Relaxed structures: I222 Ag2BaSnSe4(100) on Fd-3m Si(110)

2 cells of Ag2BaSnSe4(100) on 6 of Si(110), with [010] along [1-10]; the film is strained by +2.7% and −2.4% in the plane and −0.4% along its normal. The learned potential PET-MAD placed the film on the substrate, for up to three pairs of terminations. DFT then relaxed up to 6 Å on each side of the interface, with the rest of the substrate held and the rest of the film rigid, and the same atoms of each slab alone.

The interface (28 Ag, 14 Ba, 12 H, 56 Se, 144 Si and 14 Sn atoms), relaxed in r2SCAN+rVV10:
268
Lattice="7.6806 0 0 0 16.293 0 0 0 61.44" pbc="T T F"
H 0.008 2.223 6.761
H 3.848 2.223 6.761
H 1.932 4.58 6.761
H 5.772 4.58 6.761
H 0.008 7.654 6.761
H 3.848 7.654 6.761
H 1.932 10.011 6.761
H 5.772 10.011 6.761
H 0.008 13.085 6.761
H 3.848 13.085 6.761
H 1.932 15.443 6.761
H 5.772 15.443 6.761
Si 1.927 0.02 7.977
Si 5.768 0.02 7.977
Si 0.008 1.355 7.978
Si 3.849 1.355 7.978
Si 1.927 5.451 7.977
Si 5.768 5.451 7.977
Si 0.008 6.786 7.978
Si 3.849 6.786 7.978
Si 1.927 10.882 7.977
Si 5.768 10.882 7.977
Si 0.008 12.217 7.978
Si 3.849 12.217 7.978
Si 0.006 2.723 9.877
Si 3.846 2.723 9.877
Si 1.927 4.077 9.876
Si 5.767 4.077 9.876
Si 0.006 8.154 9.877
Si 3.846 8.154 9.877
Si 1.927 9.508 9.876
Si 5.767 9.508 9.876
Si 0.006 13.585 9.877
Si 3.846 13.585 9.877
Si 1.927 14.939 9.876
Si 5.767 14.939 9.876
Si 1.922 0.004 11.791
Si 5.763 0.004 11.791
Si 0.004 1.359 11.79
Si 3.844 1.359 11.79
Si 1.922 5.435 11.791
Si 5.763 5.435 11.791
Si 0.004 6.79 11.79
Si 3.844 6.79 11.79
Si 1.922 10.866 11.791
Si 5.763 10.866 11.791
Si 0.004 12.221 11.79
Si 3.844 12.221 11.79
Si 0 2.716 13.704
Si 3.84 2.716 13.704
Si 1.92 4.073 13.704
Si 5.76 4.073 13.704
Si 0 8.146 13.704
Si 3.84 8.146 13.704
Si 1.92 9.504 13.704
Si 5.76 9.504 13.704
Si 0 13.578 13.704
Si 3.84 13.578 13.704
Si 1.92 14.935 13.704
Si 5.76 14.935 13.704
Si 1.92 0 15.625
Si 5.76 0 15.625
Si 0 1.358 15.625
Si 3.84 1.358 15.625
Si 1.92 5.431 15.625
Si 5.76 5.431 15.625
Si 0 6.789 15.625
Si 3.84 6.789 15.625
Si 1.92 10.862 15.625
Si 5.76 10.862 15.625
Si 0 12.22 15.625
Si 3.84 12.22 15.625
Si 0 2.716 17.545
Si 3.84 2.716 17.545
Si 1.92 4.073 17.545
Si 5.76 4.073 17.545
Si 0 8.146 17.545
Si 3.84 8.146 17.545
Si 1.92 9.504 17.545
Si 5.76 9.504 17.545
Si 0 13.578 17.545
Si 3.84 13.578 17.545
Si 1.92 14.935 17.545
Si 5.76 14.935 17.545
Si 1.92 0 19.465
Si 5.76 0 19.465
Si 0 1.358 19.465
Si 3.84 1.358 19.465
Si 1.92 5.431 19.465
Si 5.76 5.431 19.465
Si 0 6.789 19.465
Si 3.84 6.789 19.465
Si 1.92 10.862 19.465
Si 5.76 10.862 19.465
Si 0 12.22 19.465
Si 3.84 12.22 19.465
Si 0 2.716 21.385
Si 3.84 2.716 21.385
Si 1.92 4.073 21.385
Si 5.76 4.073 21.385
Si 0 8.146 21.385
Si 3.84 8.146 21.385
Si 1.92 9.504 21.385
Si 5.76 9.504 21.385
Si 0 13.578 21.385
Si 3.84 13.578 21.385
Si 1.92 14.935 21.385
Si 5.76 14.935 21.385
Si 1.92 0 23.305
Si 5.76 0 23.305
Si 0 1.358 23.305
Si 3.84 1.358 23.305
Si 1.92 5.431 23.305
Si 5.76 5.431 23.305
Si 0 6.789 23.305
Si 3.84 6.789 23.305
Si 1.92 10.862 23.305
Si 5.76 10.862 23.305
Si 0 12.22 23.305
Si 3.84 12.22 23.305
Si 0.009 2.709 25.227
Si 1.917 4.08 25.24
Si 5.766 4.079 25.239
Si 0.002 8.139 25.24
Si 3.833 8.141 25.238
Si 1.91 9.509 25.227
Si 3.867 13.546 25.224
Si 7.65 13.605 25.205
Si 1.95 14.906 25.205
Si 5.733 14.965 25.223
Si 3.835 2.723 25.264
Si 5.765 9.496 25.263
Si 0.032 1.209 27.087
Si 1.885 11.01 27.087
Si 7.569 12.247 27.113
Si 2.029 16.263 27.113
Si 5.693 0.003 27.161
Si 1.895 5.393 27.198
Si 5.778 5.456 27.156
Si 0.024 6.827 27.198
Si 3.821 6.763 27.155
Si 3.905 12.214 27.162
Si 3.848 1.46 27.259
Si 5.75 10.757 27.259
Si 0.134 2.928 28.586
Si 1.78 9.285 28.58
Si 7.564 13.783 28.889
Si 2.033 14.727 28.889
Si 5.818 4.013 29.018
Si 3.779 8.203 29.017
Si 1.98 4.148 29.245
Si 7.614 8.07 29.247
Si 3.957 13.398 29.178
Si 5.64 15.111 29.177
Si 3.915 2.684 29.355
Si 5.679 9.535 29.355
Ag 4.806 0.612 30.731
Ag 4.791 11.605 30.735
Se 7.529 12.456 30.773
Se 2.067 16.05 30.777
Se 6.157 4.967 31.047
Se 3.437 7.25 31.047
Sn 0.956 6.106 31.066
Ag 4.079 3.005 32.006
Ag 5.507 9.207 32.008
Ba 0.523 2.271 32.171
Ba 1.381 9.939 32.174
Sn 0.955 14.253 32.28
Se 2.28 4.743 33.145
Se 7.306 7.468 33.146
Se 2.614 12.791 33.458
Se 6.971 15.709 33.454
Se 3.333 0.622 33.803
Se 6.25 11.587 33.8
Se 6.046 3.48 34.032
Se 3.535 8.728 34.035
Ag 0.817 4.627 35.274
Ag 1.082 7.587 35.278
Ag 0.781 12.624 35.308
Ag 1.122 15.88 35.308
Ba 4.792 6.104 35.4
Sn 4.696 1.951 35.476
Sn 4.889 10.257 35.476
Ba 4.792 14.251 35.488
Se 6.285 0.582 36.889
Se 3.301 3.479 36.891
Se 6.285 8.729 36.889
Se 3.301 11.626 36.891
Se 7.138 4.66 37.514
Se 2.448 7.553 37.514
Se 7.138 12.807 37.514
Se 2.448 15.7 37.514
Ag 4.792 0.546 38.979
Ba 0.952 2.033 38.98
Ag 4.795 3.514 38.979
Sn 0.953 6.106 38.979
Ag 4.792 8.692 38.979
Ba 0.952 10.179 38.98
Ag 4.795 11.661 38.979
Sn 0.953 14.252 38.979
Se 2.445 4.655 40.445
Se 7.141 7.553 40.447
Se 2.445 12.802 40.445
Se 7.141 15.699 40.447
Se 3.298 0.587 41.07
Se 6.288 3.48 41.071
Se 3.298 8.733 41.07
Se 6.288 11.627 41.071
Sn 4.793 2.032 42.536
Ag 0.952 4.619 42.536
Ba 4.792 6.106 42.536
Ag 0.955 7.588 42.536
Sn 4.793 10.179 42.536
Ag 0.952 12.766 42.536
Ba 4.792 14.253 42.536
Ag 0.955 15.734 42.536
Se 6.285 0.582 44.002
Se 3.301 3.479 44.004
Se 6.285 8.729 44.002
Se 3.301 11.626 44.004
Se 7.138 4.66 44.627
Se 2.448 7.553 44.627
Se 7.138 12.807 44.627
Se 2.448 15.7 44.627
Ag 4.792 0.546 46.092
Ba 0.952 2.033 46.093
Ag 4.795 3.514 46.092
Sn 0.953 6.106 46.092
Ag 4.792 8.692 46.092
Ba 0.952 10.179 46.093
Ag 4.795 11.661 46.092
Sn 0.953 14.252 46.092
Se 2.445 4.655 47.558
Se 7.141 7.553 47.56
Se 2.445 12.802 47.558
Se 7.141 15.699 47.56
Se 3.298 0.587 48.183
Se 6.288 3.48 48.183
Se 3.298 8.733 48.183
Se 6.288 11.627 48.183
Sn 4.794 2.033 49.648
Ba 4.793 6.107 49.553
Sn 4.794 10.18 49.648
Ba 4.793 14.253 49.553
Ag 0.881 4.537 49.706
Ag 1.02 7.674 49.71
Ag 0.881 12.683 49.706
Ag 1.02 15.821 49.71
Se 6.371 0.611 51.011
Se 3.22 3.455 51.015
Se 6.371 8.757 51.011
Se 3.22 11.601 51.015
Se 7.007 4.736 51.906
Se 2.584 7.481 51.904
Se 7.007 12.883 51.906
Se 2.584 15.627 51.904
Ba 0.954 2.032 53.024
Ag 4.527 4.679 53.046
Ag 5.072 7.521 53.044
Ba 0.954 10.178 53.024
Ag 4.527 12.826 53.046
Ag 5.072 15.668 53.044
Sn 0.958 6.106 53.404
Sn 0.958 14.252 53.404
Se 2.464 4.551 54.686
Se 7.13 7.659 54.686
Se 2.464 12.697 54.686
Se 7.13 15.806 54.686

The strained slab of I222 Ag2BaSnSe4(100) alone (28 Ag, 14 Ba, 56 Se and 14 Sn atoms), relaxed in r2SCAN+rVV10:
112
Lattice="7.6806 0 0 0 16.293 0 0 0 38.4" pbc="T T F"
Se 7.114 4.546 7.058
Se 2.463 7.652 7.059
Se 7.114 12.692 7.058
Se 2.462 15.798 7.059
Sn 0.948 6.098 8.327
Sn 0.948 14.244 8.327
Ba 0.945 2.024 8.735
Ag 5.078 4.701 8.729
Ag 4.498 7.492 8.729
Ba 0.945 10.171 8.735
Ag 5.078 12.848 8.729
Ag 4.498 15.639 8.729
Se 2.583 4.741 9.835
Se 6.99 7.45 9.835
Se 2.583 12.888 9.835
Se 6.99 15.597 9.835
Se 3.213 0.597 10.74
Se 6.36 3.45 10.741
Se 3.213 8.743 10.74
Se 6.36 11.596 10.741
Ag 1.011 4.559 12.025
Ag 0.882 7.64 12.026
Ag 1.011 12.706 12.025
Ag 0.882 15.786 12.026
Sn 4.787 2.022 12.108
Sn 4.787 10.169 12.108
Ba 4.786 6.096 12.218
Ba 4.786 14.242 12.218
Se 6.28 0.573 13.56
Se 3.296 3.47 13.562
Se 6.28 8.719 13.56
Se 3.296 11.617 13.562
Se 7.133 4.651 14.185
Se 2.442 7.544 14.185
Se 7.133 12.797 14.185
Se 2.442 15.69 14.185
Ag 4.79 3.505 15.65
Ag 4.79 11.652 15.65
Ag 4.787 0.536 15.65
Ba 0.947 2.024 15.651
Sn 0.948 6.096 15.65
Ag 4.787 8.683 15.65
Ba 0.947 10.17 15.651
Sn 0.948 14.243 15.65
Se 2.44 4.646 17.116
Se 7.136 7.543 17.118
Se 2.44 12.792 17.116
Se 7.136 15.69 17.118
Se 3.292 0.578 17.741
Se 6.283 3.471 17.741
Se 3.292 8.724 17.741
Se 6.283 11.617 17.741
Sn 4.788 2.023 19.207
Ag 0.946 4.61 19.206
Ba 4.787 6.097 19.207
Ag 0.95 7.579 19.206
Sn 4.788 10.17 19.207
Ag 0.946 12.756 19.206
Ba 4.787 14.243 19.207
Ag 0.95 15.725 19.206
Se 6.28 0.573 20.672
Se 3.296 3.47 20.674
Se 6.28 8.719 20.672
Se 3.296 11.617 20.674
Se 7.133 4.651 21.297
Se 2.442 7.544 21.298
Se 7.133 12.797 21.297
Se 2.442 15.69 21.298
Ag 4.787 0.536 22.763
Ba 0.947 2.024 22.763
Ag 4.79 3.505 22.763
Sn 0.948 6.096 22.763
Ag 4.787 8.683 22.763
Ba 0.947 10.17 22.763
Ag 4.79 11.652 22.763
Sn 0.948 14.243 22.763
Se 2.44 4.646 24.229
Se 7.136 7.543 24.231
Se 2.44 12.792 24.229
Se 7.136 15.69 24.231
Se 3.292 0.578 24.854
Se 6.283 3.471 24.854
Se 3.292 8.724 24.854
Se 6.283 11.617 24.854
Ba 4.788 6.098 26.224
Ba 4.788 14.244 26.224
Sn 4.788 2.024 26.319
Sn 4.788 10.17 26.319
Ag 0.876 4.527 26.377
Ag 1.015 7.665 26.381
Ag 0.876 12.674 26.377
Ag 1.015 15.812 26.381
Se 6.365 0.601 27.682
Se 3.215 3.446 27.686
Se 6.365 8.748 27.682
Se 3.215 11.592 27.686
Se 7.002 4.727 28.577
Se 2.579 7.471 28.575
Se 7.002 12.873 28.577
Se 2.579 15.618 28.575
Ba 0.949 2.023 29.694
Ag 4.522 4.67 29.717
Ag 5.066 7.512 29.715
Ba 0.949 10.169 29.694
Ag 4.522 12.816 29.717
Ag 5.066 15.658 29.715
Sn 0.953 6.097 30.075
Sn 0.953 14.243 30.075
Se 2.459 4.542 31.357
Se 7.125 7.65 31.357
Se 2.459 12.688 31.357
Se 7.125 15.796 31.357
